Relaxed point defects in Ba3Ti3O8 (Cmcm)

Each is one defect in a periodic cell, named by the atoms that it adds and removes. Nearby atoms may have rearranged, and its site needn't be the most stable one. Unless it was free, the lattice is the bulk crystal's, which may come from another functional.

One O vacancy (Ba18O47Ti18, net moment 11.7 μB), relaxed in r2SCAN:
83
Lattice="8.5985 -4.9967 0 -17.1971 0 0 0 0 -14.0509" pbc="T T T"
Ti 2.87 -4.987 -14.046
Ti -17.187 -0.001 -14.038
O -11.475 -1.701 -12.962
O -7.139 -4.193 -12.876
O -4.313 -4.219 -12.869
O 4.327 -4.222 -12.874
O 7.151 -4.213 -12.857
O -5.717 -1.684 -12.945
O 0.073 -1.668 -12.884
O -1.429 -4.261 -12.813
O 1.452 -4.182 -12.809
Ba -14.315 -1.669 -12.844
Ba -8.595 -1.695 -12.767
Ba -2.871 -1.666 -12.77
Ti -11.476 -3.263 -11.954
Ti -5.727 -3.262 -11.955
Ti -0.055 -3.313 -11.977
Ba -2.903 -4.985 -10.538
Ba 2.868 -4.986 -10.538
Ba -8.632 -4.916 -10.538
O -10.202 -2.664 -10.538
O -7.006 -2.69 -10.538
O -4.429 -2.685 -10.538
O 4.416 -2.691 -10.538
O -1.179 -2.583 -10.538
Ti -11.476 -3.263 -9.122
Ti -5.727 -3.262 -9.121
Ti -0.055 -3.313 -9.099
O -1.429 -4.261 -8.263
O 1.452 -4.182 -8.267
Ba -8.595 -1.695 -8.31
Ba -2.871 -1.666 -8.306
O -7.139 -4.193 -8.201
O -4.313 -4.219 -8.208
O 4.327 -4.222 -8.203
O 7.151 -4.213 -8.219
Ba -14.315 -1.669 -8.232
O 0.073 -1.668 -8.192
O -11.475 -1.701 -8.114
O -5.717 -1.684 -8.132
Ti 2.87 -4.987 -7.03
Ti -17.187 -0.001 -7.038
Ti -11.483 -0.009 -7.009
O -8.601 -3.305 -5.927
O -2.857 -3.301 -5.935
O 2.866 -3.304 -5.924
O -7.191 -0.769 -5.858
O -1.44 -0.793 -5.861
O -15.745 -0.776 -5.838
O -12.916 -0.776 -5.835
O -10.017 -0.773 -5.842
O -4.284 -0.78 -5.839
Ba -11.46 -3.318 -5.743
Ba -5.734 -3.298 -5.743
Ba 0.004 -3.302 -5.726
Ti -8.6 -1.725 -4.93
Ti -2.862 -1.729 -4.93
Ti 2.863 -1.729 -4.914
O -13.044 -2.311 -3.513
O -9.879 -2.3 -3.513
O -7.312 -2.295 -3.513
O -4.141 -2.306 -3.513
O -1.577 -2.307 -3.513
O 1.572 -2.325 -3.513
Ba -11.462 -0.036 -3.513
Ba -5.728 -0.037 -3.513
Ba -0.002 -0.033 -3.513
Ti -8.6 -1.725 -2.096
Ti -2.862 -1.729 -2.095
Ti 2.863 -1.729 -2.112
Ba -11.46 -3.318 -1.283
Ba -5.734 -3.298 -1.282
Ba 0.004 -3.302 -1.299
O -15.745 -0.776 -1.187
O -12.916 -0.776 -1.19
O -10.017 -0.773 -1.183
O -7.191 -0.769 -1.168
O -4.284 -0.78 -1.187
O -1.44 -0.793 -1.164
O -8.601 -3.305 -1.098
O -2.857 -3.301 -1.09
O 2.866 -3.304 -1.101
Ti -11.483 -0.009 -0.016
